Relaxed crystal structures

PbHSCl (C2/m), relaxed in r2SCAN+rVV10:
{"group": "C2/m", "cell": {"a": 11.08, "b": 4.214, "c": 8.426, "beta": 115.64}, "sites": [["Pb", "4i", 0.1778, 0, 0.1946], ["H", "4i", 0.0812, 0, 0.6436], ["S", "4i", 0.1775, 0, 0.5868], ["Cl", "4i", 0.4003, 0, 0.1167]]}

HCl (Cmc21), relaxed in r2SCAN+rVV10:
{"group": "Cmc2_1", "cell": {"a": 5.741, "b": 4.899, "c": 5.121}, "sites": [["Cl", "4a", 0, 0.2483, 0.25], ["H", "4a", 0, 0.0632, 0.4335]]}

SCl2 (Aea2), relaxed in r2SCAN+rVV10:
{"group": "Aea2", "cell": {"a": 6.895, "b": 7.788, "c": 6.338}, "sites": [["S", "4a", 0, 0, 0], ["Cl", "8b", 0.1151, 0.1763, 0.199]]}

SCl (Aea2), relaxed in r2SCAN+rVV10:
{"group": "Aea2", "cell": {"a": 12.942, "b": 6.493, "c": 5.04}, "sites": [["S", "8b", 0.05, 0.1102, 0], ["Cl", "8b", 0.1638, 0.0588, 0.2908]]}

SCl6 (R-3), relaxed in r2SCAN+rVV10:
{"group": "R-3", "cell": {"a": 6.046, "c": 15.518}, "sites": [["S", "3a", 0, 0, 0], ["Cl", "18f", 0.2698, 0.3072, 0.0799]]}

S3Cl2 (C2), relaxed in r2SCAN+rVV10:
{"group": "C2", "cell": {"a": 9.263, "b": 4.127, "c": 7.209, "beta": 90.06}, "sites": [["S", "2a", 0, 0, 0], ["S", "4c", -0.0395, 0.2783, 0.2254], ["Cl", "4c", 0.1585, 0.4281, 0.3242]]}

S3Cl2 (C2/c), relaxed in r2SCAN+rVV10:
{"group": "C2/c", "cell": {"a": 15.688, "b": 4.142, "c": 8.366, "beta": 106.3}, "sites": [["S", "4e", 0, -0.029, 0.25], ["S", "8f", 0.0879, 0.2445, 0.4203], ["Cl", "8f", 0.1813, 0.4106, 0.31]]}

SCl2 (P-421m), relaxed in r2SCAN+rVV10:
{"group": "P-42_1m", "cell": {"a": 4.86, "c": 7.032}, "sites": [["S", "2c", 0, 0.5, 0.1333], ["Cl", "4e", 0.2292, 0.7292, 0.314]]}

S4Cl (Imm2), relaxed in r2SCAN+rVV10:
{"group": "Imm2", "cell": {"a": 9.88, "b": 12.301, "c": 4.312}, "sites": [["S", "4d", 0, 0.1862, 0.121], ["S", "4c", 0.2402, 0, 0.1067], ["S", "8e", 0.1706, 0.1362, -0.1159], ["Cl", "4d", 0, 0.4145, 0.0519]]}
